Relaxed structures from a DFT study of the aqueous cleavage of the Si-N bond of Si(OSiH3)3-NHSiH3 (a cluster model of silicon oxynitride) by H3PO4; 3 further explicit waters

They can include metastable forms and fragments. Learned potentials proposed many of the starting structures.

The reactants' complex (22 H, 1 N, 10 O, 1 P and 5 Si atoms, singlet), relaxed in B3LYP-D4 in a continuum of water:
39
pbc="F F F"
Si -1.746 2.787 1.045
O -0.943 1.373 0.66
Si -1.331 0.017 -0.194
O -0.662 0.245 -1.669
Si -0.132 -0.657 -2.96
O -2.946 -0.002 -0.279
Si -4.333 -0.776 -0.72
N -0.733 -1.396 0.515
Si -1.431 -2.42 1.727
O 2.334 0.234 -0.618
P 2.7 1.264 0.508
O 2.585 2.651 -0.204
O 1.578 1.164 1.622
O 4.022 1.066 1.153
O 0.494 2.899 -1.704
O 2.199 -2.191 0.276
O 4.14 -1.574 2.069
H -0.718 3.739 1.514
H -2.442 3.306 -0.153
H -2.725 2.511 2.12
H 0.641 -1.823 -2.479
H -1.305 -1.12 -3.737
H 0.715 0.228 -3.786
H -4.853 -0.154 -1.96
H -4.051 -2.212 -0.957
H -5.317 -0.624 0.374
H 0.256 -1.607 0.329
H -0.747 -2.272 3.038
H -1.333 -3.845 1.323
H -2.855 -2.044 1.882
H 2.28 -0.739 -0.326
H 1.77 2.77 -0.81
H 0.646 1.261 1.296
H 0.075 2.015 -1.753
H 0.721 3.126 -2.619
H 2.898 -2.109 0.978
H 2.506 -2.88 -0.333
H 4.173 -0.616 1.835
H 3.867 -1.596 2.999

The products' complex (22 H, 1 N, 10 O, 1 P and 5 Si atoms, singlet), relaxed in B3LYP-D4 in a continuum of water:
39
pbc="F F F"
Si 1.192 -3.887 -0.477
O 0.456 -2.571 -1.15
Si 0.094 -1.005 -1.086
O 0.203 -0.352 -2.554
Si -0.641 0.431 -3.74
O -1.415 -0.795 -0.517
Si -2.763 -1.699 -0.152
N 0.882 2.916 0.263
Si 2.07 2.826 -1.122
O 3.112 -0.607 1.389
P 1.524 -0.407 1.429
O 0.831 -1.635 1.918
O 1.149 -0.192 -0.127
O 1.296 0.906 2.12
O -1.323 1.491 2.717
O -1.59 -1.292 3.242
O -1.792 2.072 0.054
H 1.37 -4.88 -1.561
H 0.339 -4.458 0.588
H 2.515 -3.499 0.066
H -1.376 1.576 -3.154
H 0.338 0.909 -4.74
H -1.596 -0.511 -4.368
H -3.453 -2.048 -1.416
H -3.639 -0.858 0.688
H -2.362 -2.934 0.554
H 1.109 2.22 1.022
H 2.358 4.225 -1.491
H 3.262 2.131 -0.607
H 1.408 2.099 -2.213
H 3.395 -1.477 1.058
H -1.396 2.154 3.419
H -0.112 2.687 0.001
H -1.764 1.928 1.029
H -0.356 1.33 2.596
H 0.862 3.843 0.707
H -0.748 -1.485 2.771
H -1.772 1.168 -0.307
H -1.667 -0.321 3.153

An intermediate (22 H, 1 N, 10 O, 1 P and 5 Si atoms, singlet), relaxed in B3LYP-D4 in a continuum of water:
39
pbc="F F F"
Si 0.408 3.136 -1.33
O 1.093 1.714 -0.872
Si 1.006 0.364 0.058
O 0.843 -1.068 -0.76
Si 0.666 -2.676 -0.425
O 1.327 0.35 1.673
Si 0.403 0.408 3.044
N 2.995 0.227 -0.214
Si 3.588 0.575 -1.881
O -2.35 -1.231 -0.389
P -2.114 0.323 -0.279
O -2.074 0.811 -1.773
O -3.185 1.044 0.464
O -0.73 0.546 0.376
O -2.724 -2.339 1.925
O -3.762 -0.024 2.91
O -0.338 -0.38 -3.306
H -0.779 3.452 -0.503
H 0.023 3.052 -2.758
H 1.421 4.204 -1.159
H 2.01 -3.304 -0.38
H -0.129 -3.289 -1.511
H 0.003 -2.863 0.885
H -0.496 -0.765 3.13
H -0.388 1.658 3.112
H 1.353 0.374 4.181
H 3.311 -0.696 0.106
H 3.767 2.034 -1.999
H 2.613 0.05 -2.852
H 4.888 -0.115 -2.042
H -2.479 -1.703 0.505
H -1.443 0.33 -2.403
H 3.426 0.886 0.445
H -1.854 -2.507 2.319
H -3.083 -1.552 2.414
H -3.216 0.413 3.58
H -3.565 0.452 2.065
H 0.264 -0.72 -2.616
H -0.696 -1.17 -3.74
